Relaxed structures from a DFT study of Ni on Si's site in SiC (P63mc); 4H polytype, hexagonal (h) Si site

They can include metastable forms, forms that only their symmetry keeps from distorting, and reference structures, such as a clean host or a free molecule. Many lattices were held, and may come from another functional.

A supercell with the defect (36 C, 1 Ni and 35 Si atoms, charge -1, net moment 3 μB), relaxed in r2SCAN:
72
Lattice="9.228 0 0 4.614 7.9917 0 0 0 10.0714" pbc="T T T"
Si 3.073 0.001 0.006
Si 6.155 0.001 0.006
Si 1.539 2.664 0.012
Si 4.614 2.667 0.006
Si 7.689 2.664 0.012
Si 3.079 5.325 0.006
Si 6.149 5.325 0.006
Si 9.228 5.324 0.006
Si 4.614 7.99 0.012
C 1.607 2.703 1.86
C 4.614 2.659 1.892
C 7.621 2.703 1.859
C 6.156 5.329 1.892
C 9.228 5.328 1.89
C 12.3 5.329 1.892
C 4.614 7.911 1.859
C 7.691 7.99 1.89
C 10.765 7.991 1.89
Si 3.065 1.781 2.515
Si 6.163 1.781 2.515
Ni 9.228 1.775 2.516
Si 4.614 4.439 2.513
Si 7.691 4.427 2.516
Si 10.765 4.427 2.515
Si 6.142 7.11 2.515
Si 9.228 7.103 2.517
Si 12.314 7.11 2.515
C 3.076 1.776 4.413
C 6.152 1.776 4.413
C 4.614 4.439 4.411
C 7.689 4.439 4.413
C 10.767 4.439 4.413
C 6.152 7.103 4.413
C 9.228 7.103 4.413
C 12.304 7.103 4.413
C 9.228 1.775 4.501
Si 3.073 0.001 5.032
Si 6.155 0.001 5.032
Si 9.228 0.01 5.034
Si 4.614 2.661 5.03
Si 7.7 2.658 5.034
Si 10.757 2.658 5.034
Si 6.154 5.329 5.03
Si 9.228 5.324 5.032
Si 12.302 5.328 5.03
C 3.076 -0.001 6.923
C 6.152 -0.001 6.923
C 1.545 2.667 6.932
C 4.614 2.663 6.919
C 7.683 2.667 6.932
C 3.076 5.327 6.919
C 6.152 5.327 6.919
C 9.228 5.327 6.923
C 4.614 7.983 6.932
Si 1.536 0.888 7.558
Si 4.614 0.889 7.555
Si 7.692 0.889 7.558
Si 9.228 3.549 7.558
Si 3.079 3.553 7.556
Si 6.149 3.553 7.556
Si 4.614 6.212 7.556
Si 7.689 6.215 7.555
Si 10.767 6.215 7.555
C 1.538 0.887 9.448
C 4.614 0.888 9.449
C 7.689 0.887 9.448
C 3.082 3.555 9.44
C 6.146 3.554 9.44
C 9.228 3.552 9.448
C 4.614 6.209 9.44
C 7.69 6.215 9.449
C 10.766 6.215 9.449

A supercell with the defect (128 C, 1 Ni and 127 Si atoms, charge -1, net moment 3 μB), relaxed in r2SCAN:
256
Lattice="12.304 0 0 6.152 10.6556 0 0 0 20.1428" pbc="T T T"
Si -0.001 -0.001 0.013
Si 3.071 0.002 0.006
Si 6.151 0 0.003
Si 9.231 0.002 0.006
Si 1.538 2.664 0.011
Si 4.611 2.665 0.003
Si 7.691 2.665 0.003
Si 10.765 2.663 0.013
Si 3.076 5.325 0.003
Si 6.151 5.327 0.001
Si 9.226 5.324 0.004
Si 12.303 5.322 0.006
Si 4.616 7.992 0.003
Si 7.686 7.992 0.004
Si 10.764 7.99 0.003
Si 13.842 7.99 0.003
C 1.612 2.707 1.858
C 4.623 2.663 1.889
C 7.682 2.662 1.889
C 10.694 2.706 1.859
C 6.152 5.328 1.887
C 9.225 5.336 1.889
C 12.303 5.328 1.889
C 15.383 5.337 1.889
C 7.696 7.986 1.889
C 10.766 7.992 1.889
C 13.84 7.992 1.889
C 16.912 7.985 1.889
C 6.152 10.573 1.86
C 9.229 10.654 1.889
C 12.303 10.654 1.889
C 15.378 10.654 1.889
Si 3.068 1.781 2.516
Si 6.153 1.777 2.518
Si 9.239 1.781 2.516
Ni 12.306 1.778 2.515
Si 4.613 4.44 2.515
Si 7.693 4.44 2.515
Si 10.765 4.429 2.515
Si 13.843 4.431 2.516
Si 6.153 7.107 2.515
Si 9.226 7.103 2.516
Si 12.304 7.101 2.517
Si 15.382 7.104 2.517
Si 7.68 9.773 2.514
Si 10.763 9.769 2.517
Si 13.845 9.769 2.517
Si 16.928 9.775 2.516
C 3.08 1.778 4.414
C 6.154 1.777 4.414
C 9.228 1.778 4.414
C 4.616 4.442 4.412
C 7.692 4.441 4.412
C 10.766 4.442 4.413
C 13.846 4.442 4.413
C 6.154 7.105 4.412
C 9.229 7.105 4.413
C 12.306 7.105 4.413
C 15.382 7.105 4.414
C 7.692 9.767 4.413
C 10.767 9.769 4.413
C 13.844 9.769 4.413
C 16.92 9.768 4.413
C 12.306 1.778 4.5
Si 3.072 0.003 5.03
Si 6.153 0.001 5.032
Si 9.233 0.003 5.03
Si 12.305 0.012 5.031
Si 4.612 2.663 5.032
Si 7.694 2.663 5.032
Si 10.776 2.659 5.031
Si 13.834 2.659 5.031
Si 3.074 5.327 5.032
Si 6.153 5.329 5.032
Si 9.232 5.327 5.032
Si 12.305 5.323 5.03
Si 4.615 7.996 5.032
Si 7.691 7.996 5.032
Si 10.766 7.992 5.032
Si 13.843 7.992 5.032
C 3.076 0 6.924
C 6.152 0 6.924
C 9.228 0 6.924
C 1.546 2.668 6.934
C 4.615 2.665 6.925
C 7.689 2.665 6.925
C 10.759 2.668 6.934
C 3.077 5.328 6.925
C 6.152 5.328 6.924
C 9.227 5.328 6.925
C 12.304 5.327 6.924
C 4.614 7.991 6.925
C 7.69 7.991 6.925
C 10.766 7.992 6.924
C 13.842 7.992 6.924
C 6.152 10.647 6.934
Si 1.535 0.889 7.551
Si 4.612 0.888 7.551
Si 7.69 0.888 7.551
Si 10.767 0.889 7.551
Si 12.303 3.548 7.551
Si 3.076 3.552 7.556
Si 6.151 3.551 7.552
Si 9.227 3.552 7.555
Si 4.613 6.215 7.552
Si 7.69 6.215 7.551
Si 10.765 6.214 7.551
Si 13.841 6.214 7.551
Si 6.151 8.878 7.555
Si 9.226 8.88 7.551
Si 12.303 8.879 7.551
Si 15.38 8.88 7.551
C 1.536 0.886 9.45
C 4.612 0.886 9.448
C 7.688 0.886 9.448
C 10.763 0.886 9.45
C 6.15 3.55 9.448
C 12.302 3.55 9.45
C 4.612 6.214 9.448
C 7.688 6.214 9.448
C 10.764 6.214 9.448
C 13.84 6.214 9.448
C 9.226 8.878 9.448
C 12.302 8.878 9.447
C 15.378 8.878 9.448
C 3.076 3.551 9.452
C 9.224 3.551 9.452
C 6.15 8.875 9.452
Si 3.074 -0.001 10.07
Si 6.151 -0.001 10.069
Si 9.227 -0.001 10.07
Si 1.537 2.663 10.07
Si 4.613 2.663 10.071
Si 7.689 2.663 10.071
Si 10.765 2.663 10.07
Si 3.076 5.327 10.071
Si 6.151 5.327 10.07
Si 9.226 5.327 10.071
Si 12.303 5.326 10.07
Si 4.613 7.99 10.071
Si 7.689 7.99 10.071
Si 10.765 7.991 10.069
Si 13.841 7.991 10.069
Si 6.151 10.654 10.07
C 0 0 11.959
C 3.076 0 11.959
C 6.152 -0.001 11.958
C 9.227 0 11.959
C 1.538 2.664 11.959
C 4.614 2.663 11.959
C 7.689 2.663 11.959
C 10.766 2.664 11.959
C 3.076 5.328 11.959
C 6.152 5.328 11.959
C 9.228 5.328 11.959
C 12.304 5.328 11.959
C 4.613 7.991 11.959
C 7.69 7.991 11.959
C 10.766 7.992 11.958
C 13.841 7.992 11.958
Si 3.077 1.776 12.59
Si 6.153 1.776 12.59
Si 9.229 1.776 12.59
Si 12.305 1.777 12.59
Si 4.615 4.44 12.59
Si 7.691 4.44 12.59
Si 10.767 4.44 12.59
Si 13.843 4.44 12.59
Si 6.153 7.104 12.59
Si 9.229 7.105 12.59
Si 12.305 7.104 12.59
Si 15.38 7.105 12.59
Si 7.691 9.768 12.59
Si 10.767 9.768 12.59
Si 13.843 9.768 12.59
Si 16.919 9.768 12.59
C 3.078 1.778 14.482
C 6.154 1.777 14.482
C 9.23 1.777 14.482
C 12.306 1.778 14.482
C 4.616 4.442 14.482
C 7.692 4.442 14.482
C 10.768 4.442 14.482
C 13.844 4.442 14.482
C 6.154 7.106 14.482
C 9.231 7.106 14.482
C 12.306 7.106 14.483
C 15.381 7.106 14.482
C 7.692 9.77 14.482
C 10.768 9.769 14.483
C 13.844 9.769 14.483
C 16.92 9.77 14.482
Si 0.001 0.001 15.109
Si 3.077 0.001 15.109
Si 6.153 0.001 15.109
Si 9.229 0.001 15.109
Si 1.539 2.665 15.109
Si 4.616 2.664 15.107
Si 7.691 2.664 15.108
Si 10.767 2.665 15.109
Si 3.077 5.329 15.107
Si 6.153 5.329 15.108
Si 9.229 5.329 15.108
Si 12.305 5.329 15.109
Si 4.614 7.993 15.108
Si 7.692 7.993 15.108
Si 10.767 7.993 15.109
Si 13.843 7.993 15.109
C 0 0 16.992
C 3.076 0 16.994
C 6.152 0 16.995
C 9.228 0 16.993
C 1.539 2.664 16.992
C 4.616 2.663 16.991
C 7.689 2.663 16.991
C 10.766 2.664 16.992
C 3.076 5.33 16.991
C 6.152 5.328 16.993
C 9.228 5.329 16.991
C 12.304 5.328 16.994
C 4.613 7.992 16.991
C 7.692 7.991 16.991
C 10.766 7.992 16.995
C 13.842 7.992 16.995
Si 1.537 0.888 17.631
Si 4.613 0.888 17.629
Si 7.69 0.888 17.629
Si 10.766 0.888 17.631
Si 3.077 3.552 17.625
Si 6.152 3.551 17.627
Si 9.226 3.552 17.625
Si 12.303 3.551 17.631
Si 4.613 6.216 17.627
Si 7.69 6.216 17.627
Si 10.765 6.214 17.629
Si 13.841 6.214 17.629
Si 6.151 8.877 17.625
Si 9.227 8.88 17.629
Si 12.303 8.879 17.629
Si 15.38 8.88 17.629
C 1.536 0.886 19.517
C 4.612 0.886 19.519
C 7.688 0.886 19.519
C 10.764 0.886 19.517
C 12.302 3.55 19.517
C 3.08 3.553 19.506
C 6.15 3.55 19.517
C 9.221 3.553 19.507
C 4.612 6.214 19.517
C 7.689 6.214 19.517
C 10.764 6.214 19.519
C 13.84 6.214 19.519
C 6.15 8.872 19.507
C 9.226 8.878 19.519
C 12.302 8.878 19.52
C 15.378 8.878 19.519

A supercell with the defect (36 C, 1 Ni and 35 Si atoms, charge -1, net moment 3 μB), relaxed in HSE06 with r2SCAN's correction to the forces for the k-mesh:
72
Lattice="9.2062 0 0 4.6031 7.9728 0 0 0 10.0483" pbc="T T T"
Si 3.062 0 0.005
Si 6.137 0 0.005
Si 1.534 2.657 0.008
Si 4.6 2.659 0.006
Si 7.666 2.657 0.01
Si 3.069 5.311 0.006
Si 6.131 5.311 0.005
Si 9.203 5.31 0.005
Si 4.6 7.967 0.01
C 1.604 2.697 1.854
C 4.603 2.652 1.887
C 7.604 2.697 1.855
C 6.141 5.317 1.887
C 9.206 5.316 1.886
C 12.271 5.316 1.887
C 4.603 7.893 1.854
C 7.673 7.971 1.886
C 10.74 7.972 1.886
Si 3.062 1.779 2.51
Si 6.15 1.78 2.509
Ni 9.209 1.773 2.509
Si 4.605 4.431 2.507
Si 7.674 4.421 2.509
Si 10.743 4.421 2.509
Si 6.13 7.094 2.509
Si 9.209 7.089 2.511
Si 12.288 7.094 2.509
C 3.075 1.778 4.402
C 6.144 1.778 4.402
C 4.609 4.435 4.401
C 7.677 4.435 4.403
C 10.747 4.435 4.402
C 6.143 7.092 4.402
C 9.212 7.093 4.402
C 12.282 7.092 4.402
C 9.212 1.778 4.489
Si 3.069 0.005 5.019
Si 6.144 0.005 5.019
Si 9.209 0.015 5.024
Si 4.606 2.659 5.018
Si 7.684 2.656 5.024
Si 10.734 2.655 5.024
Si 6.142 5.32 5.018
Si 9.209 5.315 5.019
Si 12.276 5.32 5.018
C 3.069 0 6.907
C 6.138 0 6.907
C 1.543 2.662 6.917
C 4.604 2.657 6.903
C 7.665 2.662 6.916
C 3.069 5.315 6.903
C 6.138 5.315 6.903
C 9.207 5.315 6.907
C 4.604 7.964 6.917
Si 1.53 0.884 7.54
Si 4.601 0.885 7.537
Si 7.672 0.885 7.54
Si 3.07 3.543 7.538
Si 6.132 3.543 7.538
Si 9.204 3.539 7.54
Si 4.601 6.195 7.538
Si 7.669 6.198 7.537
Si 10.74 6.198 7.537
C 1.528 0.88 9.425
C 4.597 0.881 9.426
C 7.665 0.88 9.425
C 3.068 3.542 9.417
C 6.125 3.541 9.417
C 9.2 3.539 9.425
C 4.597 6.189 9.417
C 7.665 6.196 9.426
C 10.735 6.196 9.426

A supercell with the defect (36 C, 1 Ni and 35 Si atoms, charge -1, net moment 3 μB), relaxed in PBEsol with r2SCAN's correction to the forces for the k-mesh:
72
Lattice="9.2371 0 0 4.6185 7.9995 0 0 0 10.0796" pbc="T T T"
Si 3.072 0 0.005
Si 6.157 -0.001 0.005
Si 9.233 0.001 0.011
Si 4.615 2.667 0.007
Si 7.697 2.663 0.012
Si 10.771 2.663 0.013
Si 3.078 5.329 0.007
Si 6.152 5.329 0.008
Si 9.233 5.327 0.005
C 1.597 2.699 1.866
C 4.619 2.661 1.894
C 7.639 2.699 1.865
C 6.162 5.334 1.894
C 9.237 5.334 1.891
C 12.312 5.335 1.894
C 4.618 7.931 1.865
C 7.699 7.998 1.891
C 10.775 7.998 1.891
Si 3.068 1.782 2.519
Si 6.174 1.782 2.519
Ni 9.239 1.778 2.517
Si 4.621 4.446 2.516
Si 7.704 4.432 2.519
Si 10.775 4.432 2.519
Si 6.151 7.122 2.519
Si 9.239 7.112 2.518
Si 12.327 7.122 2.519
C 3.087 1.784 4.416
C 6.164 1.784 4.416
C 4.625 4.451 4.415
C 7.703 4.451 4.416
C 10.784 4.451 4.416
C 6.165 7.116 4.416
C 9.244 7.117 4.416
C 12.322 7.116 4.416
C 9.244 1.784 4.488
Si 3.079 0.006 5.036
Si 6.164 0.005 5.036
Si 9.24 0.014 5.033
Si 4.622 2.668 5.034
Si 7.71 2.665 5.033
Si 10.771 2.665 5.033
Si 6.163 5.338 5.034
Si 9.24 5.333 5.036
Si 12.317 5.338 5.034
C 3.08 0 6.928
C 6.159 0 6.928
C 1.547 2.67 6.934
C 4.619 2.666 6.925
C 7.692 2.67 6.934
C 3.08 5.333 6.925
C 6.159 5.333 6.925
C 9.238 5.333 6.928
C 4.619 7.992 6.934
Si 1.536 0.888 7.561
Si 4.617 0.888 7.561
Si 7.698 0.888 7.561
Si 3.08 3.554 7.562
Si 6.154 3.554 7.562
Si 9.236 3.55 7.561
Si 4.617 6.217 7.561
Si 7.695 6.219 7.561
Si 10.776 6.219 7.561
C 3.077 3.553 9.449
C 6.147 3.552 9.449
C 4.612 6.212 9.449
C 1.533 0.883 9.453
C 4.612 0.884 9.456
C 7.69 0.883 9.453
C 9.231 3.551 9.453
C 7.69 6.216 9.456
C 10.77 6.216 9.456
